Relaxed point defects in Y2Ru2Si2C (C2/m)

Each is one defect in a periodic cell, named by the atoms that it adds and removes. Nearby atoms may have rearranged, and its site needn't be the most stable one. Unless it was free, the lattice is the bulk crystal's, which may come from another functional.

One interstitial He atom (C2HeRu4Si4Y4), relaxed in r2SCAN with the lattice free:
15
Lattice="5.4743 -2.0203 -0.0797 -1.0606 2.0166 -5.405 6.5348 4.0439 5.3308" pbc="T T T"
Ru 5.179 -0.003 -3.815
Si 3.384 -0.015 -2.378
Si 3.333 4.055 -2.186
Ru 4.452 2.005 -1.742
Y 6.791 3.944 -1.051
Y 6.796 0.095 -1.046
He 2.235 -0.06 -0.403
C 10.838 4.042 -0.154
C 5.333 2.026 -0.076
Y 9.39 2.022 0.772
Y 3.987 0.009 0.87
Ru 6.225 2.027 1.585
Si 7.386 0.012 2.034
Si 7.439 4.034 2.028
Ru 11.057 2.039 3.58
